Relaxed structures from a DFT study of these cases:
- butanethiol adsorbed on α-cristobalite SiO2(101) with 4.9 Cl per nm²
- the reaction Cl* + BuSH → SBu* + HCl (BuSH = butanethiol) on α-cristobalite SiO2(101) with 4.9 Cl per nm²
- the reaction BuSH → SBu* + H* (by S-H scission, opening one of the surface's Si-O bonds; BuSH = butanethiol) on α-cristobalite SiO2(101) with 4.9 Cl per nm²

They can include metastable forms and reference structures, such as a clean host or a free molecule. Learned potentials proposed many of the starting structures, and made any amorphous part.

A slab (C4Cl8H18O56SSi32), relaxed in r2SCAN+rVV10 with the first 40 atoms held:
119
Lattice="12.8567 0 0 -2.0524 12.6918 0 0 0 30" pbc="T T F"
H 7.08 2.814 6
H 3.353 5.987 6
H -0.375 9.16 6
H 8.755 12.333 6
H 1.73 0.184 6.474
H 10.859 3.357 6.474
H 7.132 6.53 6.474
H 3.405 9.703 6.474
O 5.86 1.102 7.332
O 2.133 4.275 7.332
O 11.262 7.448 7.332
O 7.535 10.621 7.332
Si 6.589 2.542 7.355
Si 2.862 5.715 7.355
Si -0.866 8.888 7.355
Si 8.264 12.061 7.355
Si 2.254 0.294 7.843
O 9.266 0.518 7.774
Si 11.383 3.467 7.843
O 5.539 3.691 7.774
Si 7.656 6.64 7.843
O 1.812 6.864 7.774
Si 3.929 9.813 7.843
O 10.942 10.037 7.774
O 0 2.816 7.898
O 9.129 5.989 7.898
O 5.402 9.162 7.898
O 1.675 12.335 7.898
Si 5.232 0.017 8.345
O 2.383 1.84 8.29
Si 1.505 3.19 8.345
O 11.512 5.013 8.29
Si 10.634 6.363 8.345
O 7.785 8.186 8.29
Si 6.907 9.536 8.345
O 4.058 11.358 8.29
O 7.806 2.577 8.414
O 4.078 5.75 8.414
O 0.351 8.923 8.414
O 9.48 12.096 8.414
Si 9.104 1.718 8.844
Si 5.375 4.892 8.842
Si 1.648 8.064 8.843
Si 10.778 11.239 8.843
O 10.406 2.675 8.866
O 6.68 5.847 8.866
O 2.952 9.02 8.866
O -0.774 12.192 8.866
O 5.263 0.638 9.838
O 1.536 3.832 9.831
O 10.675 6.985 9.834
O 6.936 10.161 9.838
O 8.912 1.108 10.324
O 5.173 4.286 10.322
O 1.446 7.459 10.323
O 10.577 10.65 10.33
O 0.325 2.092 11.323
Si 1.035 3.544 11.338
Si 10.165 6.723 11.34
Si 6.435 9.9 11.349
Si 4.768 0.379 11.352
O 9.425 5.291 11.383
O 5.695 8.466 11.383
O 1.987 11.631 11.396
O 9.118 7.882 11.742
O 11.046 0.62 11.812
Si 9.57 1.272 11.793
O 3.724 1.53 11.783
O 7.307 3.78 11.795
Si 5.835 4.444 11.787
O -0.017 4.68 11.799
O 3.58 6.951 11.8
Si 2.104 7.609 11.79
O -0.146 10.138 11.805
Si -1.623 10.793 11.8
O 5.4 11.058 11.788
O 9.717 2.831 12.183
O 5.986 6 12.191
O 2.249 9.163 12.206
O -1.484 12.34 12.245
Si 12.535 0.99 12.31
Si 8.793 4.14 12.316
Si 5.065 7.315 12.316
Si 1.341 10.487 12.326
O 6.014 0.446 12.374
O 2.279 3.604 12.366
O 11.409 6.782 12.367
O 7.68 9.949 12.376
O 8.609 0.521 12.84
Si 3.567 2.752 12.831
O 4.88 3.685 12.837
Si -0.168 5.916 12.836
O 1.153 6.837 12.833
Si 8.965 9.082 12.814
O 10.291 9.994 12.831
Si 5.248 12.279 12.838
Cl 12.53 1.753 14.182
Cl 8.726 4.731 14.248
Cl 5.001 7.926 14.244
Cl 1.274 11.097 14.255
Cl 3.311 2.071 14.712
Cl -0.443 5.274 14.726
Cl 8.712 8.307 14.662
Cl 4.973 11.598 14.716
H 10.623 10.628 15.104
H -0.814 8.975 15.376
S 8.682 11.919 15.687
H 8.019 10.765 15.869
C 10.354 11.242 15.962
H -1.85 12.118 15.95
C -0.713 8.678 16.422
H 0.286 8.256 16.543
H 11.421 7.879 16.605
H -0.183 10.619 17.209
H 9.767 9.68 17.315
C 10.523 10.472 17.261
C -0.941 9.845 17.377
H 10.334 11.142 18.103
H -0.799 9.498 18.404

A slab (C4Cl8H18O56SSi32), relaxed in r2SCAN+rVV10 with the first 40 atoms held:
119
Lattice="12.8567 0 0 -2.0524 12.6918 0 0 0 30" pbc="T T F"
H 7.08 2.814 6
H 3.353 5.987 6
H -0.375 9.16 6
H 8.755 12.333 6
H 1.73 0.184 6.474
H 10.859 3.357 6.474
H 7.132 6.53 6.474
H 3.405 9.703 6.474
O 5.86 1.102 7.332
O 2.133 4.275 7.332
O 11.262 7.448 7.332
O 7.535 10.621 7.332
Si 6.589 2.542 7.355
Si 2.862 5.715 7.355
Si -0.866 8.888 7.355
Si 8.264 12.061 7.355
Si 2.254 0.294 7.843
O 9.266 0.518 7.774
Si 11.383 3.467 7.843
O 5.539 3.691 7.774
Si 7.656 6.64 7.843
O 1.812 6.864 7.774
Si 3.929 9.813 7.843
O 10.942 10.037 7.774
O 0 2.816 7.898
O 9.129 5.989 7.898
O 5.402 9.162 7.898
O 1.675 12.335 7.898
Si 5.232 0.017 8.345
O 2.383 1.84 8.29
Si 1.505 3.19 8.345
O 11.512 5.013 8.29
Si 10.634 6.363 8.345
O 7.785 8.186 8.29
Si 6.907 9.536 8.345
O 4.058 11.358 8.29
O 7.806 2.577 8.414
O 4.078 5.75 8.414
O 0.351 8.923 8.414
O 9.48 12.096 8.414
Si 9.104 1.719 8.843
Si 5.376 4.891 8.844
Si 1.649 8.064 8.843
Si 10.778 11.237 8.842
O 10.408 2.674 8.867
O 6.679 5.847 8.865
O 2.952 9.02 8.865
O -0.775 12.193 8.866
O 5.263 0.643 9.836
O 1.537 3.828 9.83
O 10.665 6.997 9.833
O 6.945 10.16 9.835
O 8.906 1.121 10.327
O 5.184 4.284 10.326
O 1.449 7.46 10.324
O 10.577 10.633 10.323
Si 4.765 0.392 11.35
Si 1.036 3.567 11.341
Si 10.166 6.739 11.346
Si 6.443 9.911 11.347
O 0.305 2.128 11.366
O 9.432 5.3 11.37
O 5.705 8.477 11.399
O 1.977 11.648 11.397
O 11.038 0.622 11.81
Si 9.563 1.281 11.795
O 3.726 1.55 11.776
O 7.313 3.79 11.821
Si 5.839 4.45 11.795
O -0.008 4.716 11.779
O 3.586 6.963 11.798
Si 2.112 7.622 11.789
O 9.129 7.895 11.785
O -0.143 10.135 11.799
Si -1.616 10.796 11.787
O 5.403 11.076 11.752
O 9.712 2.836 12.206
O 5.989 6.008 12.189
O 2.259 9.179 12.192
O -1.466 12.355 12.184
Si 12.532 0.983 12.306
Si 8.803 4.161 12.32
Si 5.07 7.323 12.324
Si 1.341 10.495 12.323
O 6.013 0.457 12.371
O 2.284 3.631 12.361
O 11.414 6.797 12.369
O 7.689 9.979 12.369
O 8.609 0.517 12.844
Si 3.564 2.767 12.83
O 4.882 3.694 12.846
Si -0.159 5.936 12.831
O 1.159 6.861 12.839
Si 8.97 9.114 12.839
O 10.287 10.045 12.844
Si 5.24 12.276 12.824
Cl 12.496 1.611 14.229
Cl 8.776 4.81 14.234
Cl 5.003 7.912 14.256
Cl 1.268 11.095 14.252
Cl 3.266 2.077 14.698
Cl -0.424 5.252 14.709
Cl 8.699 8.438 14.714
Cl 4.972 11.542 14.679
H 7.291 2.197 14.951
H 9.098 0.893 15.3
H 9.16 12.073 15.602
H 6.172 3.302 15.737
C 6.75 2.387 15.882
H 6.044 1.566 16.026
C 9.552 0.974 16.287
H 10.282 1.786 16.27
S 8.343 12.092 16.668
H 8.376 3.35 16.929
C 7.69 2.508 17.075
H 7.822 0.382 17.418
C 8.499 1.24 17.353
H 7.103 2.747 17.966
H 8.995 1.323 18.325

A slab (C4Cl8H18O56SSi32), relaxed in r2SCAN+rVV10 with the first 40 atoms held:
119
Lattice="12.8567 0 0 -2.0524 12.6918 0 0 0 30" pbc="T T F"
H 7.08 2.814 6
H 3.353 5.987 6
H -0.375 9.16 6
H 8.755 12.333 6
H 1.73 0.184 6.474
H 10.859 3.357 6.474
H 7.132 6.53 6.474
H 3.405 9.703 6.474
O 5.86 1.102 7.332
O 2.133 4.275 7.332
O 11.262 7.448 7.332
O 7.535 10.621 7.332
Si 6.589 2.542 7.355
Si 2.862 5.715 7.355
Si -0.866 8.888 7.355
Si 8.264 12.061 7.355
Si 2.254 0.294 7.843
O 9.266 0.518 7.774
Si 11.383 3.467 7.843
O 5.539 3.691 7.774
Si 7.656 6.64 7.843
O 1.812 6.864 7.774
Si 3.929 9.813 7.843
O 10.942 10.037 7.774
O 0 2.816 7.898
O 9.129 5.989 7.898
O 5.402 9.162 7.898
O 1.675 12.335 7.898
Si 5.232 0.017 8.345
O 2.383 1.84 8.29
Si 1.505 3.19 8.345
O 11.512 5.013 8.29
Si 10.634 6.363 8.345
O 7.785 8.186 8.29
Si 6.907 9.536 8.345
O 4.058 11.358 8.29
O 7.806 2.577 8.414
O 4.078 5.75 8.414
O 0.351 8.923 8.414
O 9.48 12.096 8.414
Si 9.103 1.719 8.843
Si 5.376 4.891 8.843
Si 1.649 8.065 8.845
Si 10.778 11.238 8.842
O 10.407 2.674 8.866
O 6.679 5.847 8.866
O 2.953 9.019 8.866
O -0.775 12.193 8.865
O 5.267 0.656 9.831
O 1.549 3.812 9.835
O 10.661 6.99 9.835
O 6.942 10.167 9.835
O 8.903 1.117 10.325
O 5.173 4.289 10.324
O 1.447 7.472 10.331
O 10.581 10.629 10.322
Si 4.766 0.39 11.341
Si 1.043 3.566 11.345
Si 6.445 9.908 11.347
O 0.3 2.135 11.401
O 9.437 5.302 11.402
Si 10.167 6.739 11.351
O 5.71 8.471 11.377
O 1.986 11.639 11.352
O 0.006 4.735 11.739
O 11.039 0.619 11.797
Si 9.565 1.278 11.79
O 3.726 1.542 11.783
O 7.311 3.792 11.795
Si 5.837 4.45 11.789
O 3.581 6.97 11.805
Si 2.106 7.628 11.799
O 9.129 7.896 11.783
O -0.14 10.139 11.806
Si -1.614 10.798 11.787
O 5.401 11.059 11.78
O 9.711 2.834 12.197
O 5.982 6.007 12.191
O 2.252 9.181 12.217
O -1.464 12.357 12.177
Si 12.524 0.977 12.322
Si 8.794 4.151 12.327
Si 5.071 7.328 12.312
Si 1.348 10.512 12.31
O 6.012 0.446 12.367
O 2.288 3.63 12.371
O 11.423 6.811 12.363
O 7.689 9.97 12.373
O 8.613 0.515 12.84
Si 3.568 2.763 12.836
O 4.884 3.694 12.845
Si -0.162 5.929 12.817
Si 8.975 9.113 12.838
O 10.29 10.044 12.842
Si 5.244 12.279 12.832
O 1.159 6.855 12.85
Cl 5.014 7.951 14.236
Cl 1.304 11.194 14.211
Cl 12.458 1.552 14.257
Cl 8.709 4.753 14.254
Cl 3.295 2.088 14.713
Cl -0.464 5.168 14.655
Cl 8.715 8.429 14.714
Cl 4.974 11.597 14.709
H -0.046 8.456 15.055
H 2.005 6.942 15.474
H 4.015 5.377 15.606
C -0.123 8.584 16.139
H -0.569 9.563 16.321
H 1.911 9.243 16.433
H -0.814 7.824 16.51
C 1.885 7.095 16.553
C 1.244 8.457 16.802
S 4.014 5.321 16.949
H 1.222 6.299 16.901
H 3.925 7.734 16.916
C 3.237 6.945 17.227
H 1.143 8.62 17.881
H 3.14 7.013 18.313

A slab (C4Cl8H18O56SSi32), relaxed in r2SCAN+rVV10 with the first 40 atoms held:
119
Lattice="12.8567 0 0 -2.0524 12.6918 0 0 0 30" pbc="T T F"
H 7.08 2.814 6
H 3.353 5.987 6
H -0.375 9.16 6
H 8.755 12.333 6
H 1.73 0.184 6.474
H 10.859 3.357 6.474
H 7.132 6.53 6.474
H 3.405 9.703 6.474
O 5.86 1.102 7.332
O 2.133 4.275 7.332
O 11.262 7.448 7.332
O 7.535 10.621 7.332
Si 6.589 2.542 7.355
Si 2.862 5.715 7.355
Si -0.866 8.888 7.355
Si 8.264 12.061 7.355
Si 2.254 0.294 7.843
O 9.266 0.518 7.774
Si 11.383 3.467 7.843
O 5.539 3.691 7.774
Si 7.656 6.64 7.843
O 1.812 6.864 7.774
Si 3.929 9.813 7.843
O 10.942 10.037 7.774
O 0 2.816 7.898
O 9.129 5.989 7.898
O 5.402 9.162 7.898
O 1.675 12.335 7.898
Si 5.232 0.017 8.345
O 2.383 1.84 8.29
Si 1.505 3.19 8.345
O 11.512 5.013 8.29
Si 10.634 6.363 8.345
O 7.785 8.186 8.29
Si 6.907 9.536 8.345
O 4.058 11.358 8.29
O 7.806 2.577 8.414
O 4.078 5.75 8.414
O 0.351 8.923 8.414
O 9.48 12.096 8.414
Si 9.103 1.718 8.842
Si 5.375 4.892 8.845
Si 1.648 8.064 8.843
Si 10.778 11.238 8.842
O 10.407 2.674 8.866
O 6.681 5.846 8.866
O 2.952 9.02 8.865
O -0.775 12.193 8.865
O 5.274 0.636 9.835
O 1.537 3.816 9.838
O 10.662 6.989 9.836
O 6.944 10.184 9.828
O 8.903 1.111 10.321
O 5.174 4.306 10.334
O 1.452 7.452 10.322
O 10.577 10.633 10.322
Si 4.768 0.393 11.345
O 5.725 8.446 11.309
Si 6.44 9.896 11.334
O 0.298 2.128 11.386
Si 1.045 3.559 11.354
O 9.452 5.289 11.402
Si 10.176 6.73 11.352
O 1.967 11.656 11.407
O 3.74 1.566 11.742
O 11.043 0.609 11.794
Si 9.567 1.263 11.786
O 7.313 3.8 11.795
Si 5.835 4.451 11.802
O 0.013 4.721 11.789
O 3.59 6.967 11.806
Si 2.113 7.623 11.787
O 9.129 7.879 11.786
O -0.145 10.13 11.796
Si -1.617 10.795 11.787
O 5.387 11.029 11.798
O 9.706 2.818 12.197
O 5.978 6.005 12.233
O 2.267 9.183 12.171
O -1.463 12.351 12.19
Si 12.527 0.976 12.318
Si 8.8 4.141 12.323
Si 5.081 7.34 12.289
Si 1.339 10.49 12.32
O 6.021 0.447 12.363
O 2.288 3.607 12.379
O 11.43 6.807 12.363
O 7.679 9.948 12.367
O 8.621 0.487 12.832
Si 3.575 2.752 12.834
Si -0.15 5.941 12.839
O 1.162 6.877 12.849
Si 8.972 9.102 12.832
O 10.282 10.038 12.837
Si 5.241 12.267 12.832
O 4.898 3.673 12.854
Cl 12.459 1.583 14.245
Cl 5.069 8.102 14.167
Cl 8.723 4.735 14.256
Cl 1.27 11.043 14.263
Cl 3.331 1.933 14.661
Cl -0.449 5.271 14.714
Cl 8.715 8.423 14.714
Cl 4.96 11.626 14.723
H 5.407 5.382 15.054
H 3.002 6.563 15.439
S 3.063 5.231 15.601
C 4.847 5.146 15.961
H 5.029 4.092 16.184
H 7.271 6.307 16.324
H 4.971 7.059 16.926
C 5.298 6.03 17.111
C 6.814 6.011 17.274
H 7.147 4.985 17.468
H 4.806 5.713 18.036
H 7.002 7.966 18.185
C 7.299 6.933 18.383
H 8.386 6.911 18.475
H 6.875 6.647 19.348

A slab (C4Cl8H18O56SSi32), relaxed in r2SCAN+rVV10 with the first 40 atoms held:
119
Lattice="12.8567 0 0 -2.0524 12.6918 0 0 0 30" pbc="T T F"
H 7.08 2.814 6
H 3.353 5.987 6
H -0.375 9.16 6
H 8.755 12.333 6
H 1.73 0.184 6.474
H 10.859 3.357 6.474
H 7.132 6.53 6.474
H 3.405 9.703 6.474
O 5.86 1.102 7.332
O 2.133 4.275 7.332
O 11.262 7.448 7.332
O 7.535 10.621 7.332
Si 6.589 2.542 7.355
Si 2.862 5.715 7.355
Si -0.866 8.888 7.355
Si 8.264 12.061 7.355
Si 2.254 0.294 7.843
O 9.266 0.518 7.774
Si 11.383 3.467 7.843
O 5.539 3.691 7.774
Si 7.656 6.64 7.843
O 1.812 6.864 7.774
Si 3.929 9.813 7.843
O 10.942 10.037 7.774
O 0 2.816 7.898
O 9.129 5.989 7.898
O 5.402 9.162 7.898
O 1.675 12.335 7.898
Si 5.232 0.017 8.345
O 2.383 1.84 8.29
Si 1.505 3.19 8.345
O 11.512 5.013 8.29
Si 10.634 6.363 8.345
O 7.785 8.186 8.29
Si 6.907 9.536 8.345
O 4.058 11.358 8.29
O 7.806 2.577 8.414
O 4.078 5.75 8.414
O 0.351 8.923 8.414
O 9.48 12.096 8.414
Si 9.103 1.718 8.843
Si 5.376 4.891 8.845
Si 1.649 8.065 8.842
Si 10.778 11.238 8.843
O 10.407 2.674 8.866
O 6.679 5.848 8.866
O 2.953 9.02 8.866
O -0.775 12.193 8.865
O 5.276 0.64 9.834
O 1.532 3.819 9.834
O 10.67 6.998 9.832
O 6.936 10.171 9.833
O 8.902 1.116 10.324
O 5.184 4.29 10.329
O 1.449 7.458 10.322
O 10.58 10.635 10.325
Si 4.774 0.397 11.346
Si 1.04 3.57 11.349
Si 10.174 6.739 11.345
Si 6.444 9.916 11.348
O 0.313 2.132 11.404
O 9.44 5.301 11.371
O 5.714 8.476 11.383
O 1.984 11.656 11.406
O 3.735 1.565 11.742
O 11.044 0.619 11.789
Si 9.571 1.28 11.786
O 7.317 3.795 11.818
Si 5.841 4.451 11.798
O 0 4.726 11.778
O 3.59 6.965 11.795
Si 2.115 7.626 11.785
O 9.131 7.89 11.781
O -0.135 10.141 11.795
Si -1.611 10.798 11.789
O 5.405 11.069 11.79
O 9.721 2.837 12.185
O 5.987 6.008 12.201
O 2.267 9.183 12.18
O -1.465 12.354 12.194
Si 12.525 0.978 12.325
Si 8.81 4.157 12.314
Si 5.075 7.329 12.313
Si 1.348 10.497 12.326
O 6.021 0.468 12.369
O 2.297 3.646 12.359
O 11.422 6.803 12.368
O 7.697 9.977 12.364
O 8.621 0.524 12.844
Si 3.566 2.762 12.816
Si -0.153 5.942 12.836
O 1.169 6.867 12.844
Si 8.976 9.111 12.831
O 10.296 10.034 12.841
Si 5.248 12.293 12.838
O 4.887 3.689 12.85
Cl 8.78 4.79 14.234
Cl 5.006 7.953 14.237
Cl 12.437 1.575 14.253
Cl 1.279 11.075 14.26
Cl 3.253 2.012 14.656
Cl -0.409 5.259 14.711
Cl 8.696 8.431 14.708
Cl 4.968 11.62 14.716
H 6.413 2.93 15.183
H 4.629 4.761 15.477
H 2.714 6.494 15.549
C 6.528 2.904 16.27
H 7.56 2.623 16.49
H 6.863 5.02 16.538
H 5.875 2.113 16.647
C 4.74 4.671 16.564
H 4.039 3.893 16.879
C 6.169 4.249 16.89
S 2.619 6.466 16.889
H 5.013 6.793 16.91
C 4.345 5.985 17.215
H 6.294 4.198 17.978
H 4.402 5.909 18.303

A slab (C4Cl8H18O56SSi32), relaxed in r2SCAN+rVV10 with the first 40 atoms held:
119
Lattice="12.8567 0 0 -2.0524 12.6918 0 0 0 30" pbc="T T F"
H 7.08 2.814 6
H 3.353 5.987 6
H -0.375 9.16 6
H 8.755 12.333 6
H 1.73 0.184 6.474
H 10.859 3.357 6.474
H 7.132 6.53 6.474
H 3.405 9.703 6.474
O 5.86 1.102 7.332
O 2.133 4.275 7.332
O 11.262 7.448 7.332
O 7.535 10.621 7.332
Si 6.589 2.542 7.355
Si 2.862 5.715 7.355
Si -0.866 8.888 7.355
Si 8.264 12.061 7.355
Si 2.254 0.294 7.843
O 9.266 0.518 7.774
Si 11.383 3.467 7.843
O 5.539 3.691 7.774
Si 7.656 6.64 7.843
O 1.812 6.864 7.774
Si 3.929 9.813 7.843
O 10.942 10.037 7.774
O 0 2.816 7.898
O 9.129 5.989 7.898
O 5.402 9.162 7.898
O 1.675 12.335 7.898
Si 5.232 0.017 8.345
O 2.383 1.84 8.29
Si 1.505 3.19 8.345
O 11.512 5.013 8.29
Si 10.634 6.363 8.345
O 7.785 8.186 8.29
Si 6.907 9.536 8.345
O 4.058 11.358 8.29
O 7.806 2.577 8.414
O 4.078 5.75 8.414
O 0.351 8.923 8.414
O 9.48 12.096 8.414
Si 9.103 1.718 8.843
Si 5.376 4.892 8.843
Si 1.649 8.065 8.843
Si 10.778 11.238 8.843
O 10.407 2.674 8.866
O 6.68 5.847 8.866
O 2.953 9.02 8.865
O -0.775 12.194 8.865
O 5.268 0.645 9.834
O 1.536 3.817 9.834
O 10.669 6.996 9.833
O 6.938 10.168 9.834
O 8.904 1.117 10.325
O 5.179 4.289 10.325
O 1.453 7.459 10.324
O 10.58 10.633 10.324
Si 4.774 0.39 11.348
Si 1.046 3.565 11.35
Si 10.175 6.734 11.346
Si 6.446 9.908 11.349
O 0.319 2.126 11.404
O 9.447 5.293 11.374
O 5.718 8.467 11.382
O 1.989 11.646 11.394
O 11.048 0.619 11.787
Si 9.571 1.274 11.788
O 3.731 1.547 11.768
O 7.319 3.791 11.798
Si 5.843 4.447 11.79
O 0.004 4.719 11.777
O 3.593 6.962 11.798
Si 2.118 7.622 11.789
O 9.13 7.882 11.784
O -0.134 10.135 11.791
Si -1.609 10.792 11.788
O 5.405 11.059 11.789
O 9.719 2.83 12.196
O 5.99 6.002 12.2
O 2.267 9.178 12.188
O -1.464 12.348 12.193
Si 12.529 0.974 12.324
Si 8.807 4.151 12.31
Si 5.078 7.324 12.317
Si 1.349 10.494 12.32
O 6.026 0.458 12.364
O 2.303 3.64 12.359
O 11.424 6.798 12.368
O 7.7 9.971 12.364
O 8.625 0.511 12.842
Si 3.572 2.76 12.827
O 4.896 3.68 12.843
Si -0.151 5.936 12.833
O 1.167 6.862 12.842
Si 8.978 9.105 12.833
O 10.299 10.026 12.839
Si 5.249 12.282 12.839
Cl 8.75 4.787 14.232
Cl 5.019 7.946 14.24
Cl 1.278 11.092 14.249
Cl 12.445 1.568 14.254
Cl 3.279 2.061 14.69
Cl -0.419 5.245 14.706
Cl 8.702 8.428 14.711
Cl 4.97 11.61 14.714
H 5.17 4.371 15.303
H 2.953 5.527 15.616
H 7.381 3.19 16.073
C 5.408 4.522 16.357
H 6.002 5.433 16.452
C 3.203 5.725 16.666
H 3.731 6.684 16.68
S 6.377 3.096 16.957
H 1.274 6.621 17.113
H 3.606 3.668 17.151
C 4.131 4.628 17.176
H 1.363 4.893 17.457
C 1.925 5.829 17.487
H 4.385 4.817 18.225
H 2.15 6.046 18.534

A slab (C4Cl7H17O56SSi32), relaxed in r2SCAN+rVV10 with the first 40 atoms held:
117
Lattice="12.8567 0 0 -2.0524 12.6918 0 0 0 30" pbc="T T F"
H 7.08 2.814 6
H 3.353 5.987 6
H -0.375 9.16 6
H 8.755 12.333 6
H 1.73 0.184 6.474
H 10.859 3.357 6.474
H 7.132 6.53 6.474
H 3.405 9.703 6.474
O 5.86 1.102 7.332
O 2.133 4.275 7.332
O 11.262 7.448 7.332
O 7.535 10.621 7.332
Si 6.589 2.542 7.355
Si 2.862 5.715 7.355
Si -0.866 8.888 7.355
Si 8.264 12.061 7.355
Si 2.254 0.294 7.843
O 9.266 0.518 7.774
Si 11.383 3.467 7.843
O 5.539 3.691 7.774
Si 7.656 6.64 7.843
O 1.812 6.864 7.774
Si 3.929 9.813 7.843
O 10.942 10.037 7.774
O 0 2.816 7.898
O 9.129 5.989 7.898
O 5.402 9.162 7.898
O 1.675 12.335 7.898
Si 5.232 0.017 8.345
O 2.383 1.84 8.29
Si 1.505 3.19 8.345
O 11.512 5.013 8.29
Si 10.634 6.363 8.345
O 7.785 8.186 8.29
Si 6.907 9.536 8.345
O 4.058 11.358 8.29
O 7.806 2.577 8.414
O 4.078 5.75 8.414
O 0.351 8.923 8.414
O 9.48 12.096 8.414
Si 9.104 1.718 8.842
Si 5.376 4.892 8.843
Si 1.649 8.065 8.841
Si 10.778 11.238 8.842
O 10.407 2.674 8.866
O 6.679 5.848 8.866
O 2.952 9.021 8.865
O -0.775 12.193 8.865
O 5.27 0.648 9.834
O 1.532 3.816 9.837
O 10.67 6.994 9.834
O 6.934 10.158 9.838
O 8.906 1.11 10.321
O 5.184 4.287 10.327
O 1.449 7.458 10.318
O 10.58 10.633 10.323
Si 4.77 0.388 11.344
Si 10.164 6.734 11.344
O 0.296 2.14 11.401
Si 1.026 3.581 11.353
O 9.407 5.305 11.358
O 5.706 8.478 11.417
Si 6.444 9.912 11.355
O 1.984 11.645 11.382
O 11.042 0.614 11.801
Si 9.571 1.28 11.784
O 3.725 1.543 11.77
O 7.311 3.783 11.823
Si 5.841 4.449 11.794
O 0.007 4.745 11.787
O 3.583 6.955 11.794
Si 2.108 7.619 11.782
O 9.126 7.898 11.767
O -0.137 10.136 11.795
Si -1.611 10.797 11.786
O 5.407 11.074 11.78
O 9.725 2.839 12.17
O 5.986 6.005 12.199
O 2.272 9.179 12.176
O -1.461 12.356 12.183
Si 12.527 0.978 12.322
Si 8.806 4.154 12.307
Si 5.063 7.318 12.327
Si 1.351 10.491 12.309
O 6.013 0.456 12.372
O 2.286 3.627 12.369
O 11.387 6.773 12.388
O 7.698 9.983 12.368
O 8.614 0.533 12.842
Si 3.567 2.76 12.819
O 4.882 3.689 12.844
O 1.153 6.88 12.837
Si 8.978 9.111 12.825
O 10.296 10.037 12.841
Si 5.249 12.292 12.832
Si -0.169 5.942 12.886
Cl 8.796 4.77 14.234
Cl 1.291 11.092 14.241
Cl 12.461 1.565 14.256
Cl 4.971 7.898 14.265
Cl 3.293 2.061 14.696
H 1.956 4.877 14.667
Cl 8.697 8.421 14.698
Cl 4.981 11.602 14.708
S -0.43 5.318 14.865
C 1.333 5.369 15.416
H 1.63 6.415 15.479
H 1.219 3.615 16.649
H 3.602 4.448 16.555
C 1.473 4.675 16.757
C 2.891 4.819 17.3
H 3.116 5.882 17.436
H 0.759 5.099 17.471
H 2.905 3.006 18.488
C 3.087 4.075 18.614
H 4.101 4.199 18.994
H 2.397 4.44 19.378

A slab (C4Cl7H17O56SSi32), relaxed in r2SCAN+rVV10 with the first 40 atoms held:
117
Lattice="12.8567 0 0 -2.0524 12.6918 0 0 0 30" pbc="T T F"
H 7.08 2.814 6
H 3.353 5.987 6
H -0.375 9.16 6
H 8.755 12.333 6
H 1.73 0.184 6.474
H 10.859 3.357 6.474
H 7.132 6.53 6.474
H 3.405 9.703 6.474
O 5.86 1.102 7.332
O 2.133 4.275 7.332
O 11.262 7.448 7.332
O 7.535 10.621 7.332
Si 6.589 2.542 7.355
Si 2.862 5.715 7.355
Si -0.866 8.888 7.355
Si 8.264 12.061 7.355
Si 2.254 0.294 7.843
O 9.266 0.518 7.774
Si 11.383 3.467 7.843
O 5.539 3.691 7.774
Si 7.656 6.64 7.843
O 1.812 6.864 7.774
Si 3.929 9.813 7.843
O 10.942 10.037 7.774
O 0 2.816 7.898
O 9.129 5.989 7.898
O 5.402 9.162 7.898
O 1.675 12.335 7.898
Si 5.232 0.017 8.345
O 2.383 1.84 8.29
Si 1.505 3.19 8.345
O 11.512 5.013 8.29
Si 10.634 6.363 8.345
O 7.785 8.186 8.29
Si 6.907 9.536 8.345
O 4.058 11.358 8.29
O 7.806 2.577 8.414
O 4.078 5.75 8.414
O 0.351 8.923 8.414
O 9.48 12.096 8.414
Si 9.104 1.719 8.843
Si 5.376 4.892 8.841
Si 1.648 8.064 8.844
Si 10.778 11.238 8.842
O 10.407 2.674 8.866
O 6.679 5.847 8.866
O 2.952 9.02 8.865
O -0.775 12.193 8.865
O 5.273 0.639 9.836
O 1.533 3.821 9.836
O 10.664 6.998 9.83
O 6.941 10.167 9.834
O 8.91 1.114 10.326
O 5.175 4.286 10.322
O 1.449 7.456 10.323
O 10.582 10.636 10.324
Si 4.779 0.381 11.349
Si 10.174 6.743 11.346
Si 6.449 9.911 11.348
O 0.31 2.14 11.399
Si 1.039 3.581 11.355
O 9.439 5.306 11.388
O 5.717 8.473 11.388
O 1.996 11.636 11.397
O 11.05 0.621 11.804
Si 9.576 1.28 11.79
O 3.736 1.537 11.769
O 7.322 3.786 11.782
Si 5.849 4.447 11.781
O 0.021 4.738 11.809
O 3.595 6.954 11.785
Si 2.115 7.607 11.787
O 9.128 7.898 11.772
O -0.134 10.137 11.794
Si -1.608 10.799 11.787
O 5.407 11.065 11.782
O 9.722 2.837 12.19
O 5.997 6.003 12.186
O 2.268 9.167 12.186
O -1.457 12.357 12.186
Si 12.536 0.983 12.321
Si 8.804 4.153 12.313
Si 5.077 7.318 12.307
Si 1.353 10.483 12.319
O 6.026 0.455 12.372
O 2.306 3.622 12.364
O 11.42 6.814 12.361
O 7.698 9.98 12.369
O 8.625 0.519 12.843
Si 3.587 2.755 12.818
O 4.902 3.685 12.839
Si 8.98 9.113 12.828
O 10.297 10.041 12.841
Si 5.256 12.284 12.834
Si -0.17 5.95 12.889
O 1.182 6.849 12.852
Cl 8.714 4.759 14.24
Cl 5.003 7.921 14.239
Cl 12.477 1.581 14.254
Cl 1.287 11.076 14.253
H 1.742 4.688 14.536
Cl 3.33 2.056 14.695
Cl 8.706 8.424 14.703
Cl 4.984 11.597 14.71
S -0.573 5.361 14.848
C 1.138 4.952 15.404
H 1.827 6.977 15.584
H 3.813 5.497 15.776
H 1.032 4.048 16.005
C 1.783 6.072 16.198
C 3.188 5.689 16.655
H 3.858 7.724 16.99
H 1.159 6.312 17.065
H 3.147 4.746 17.212
C 3.826 6.769 17.518
H 4.848 6.506 17.796
H 3.256 6.921 18.437
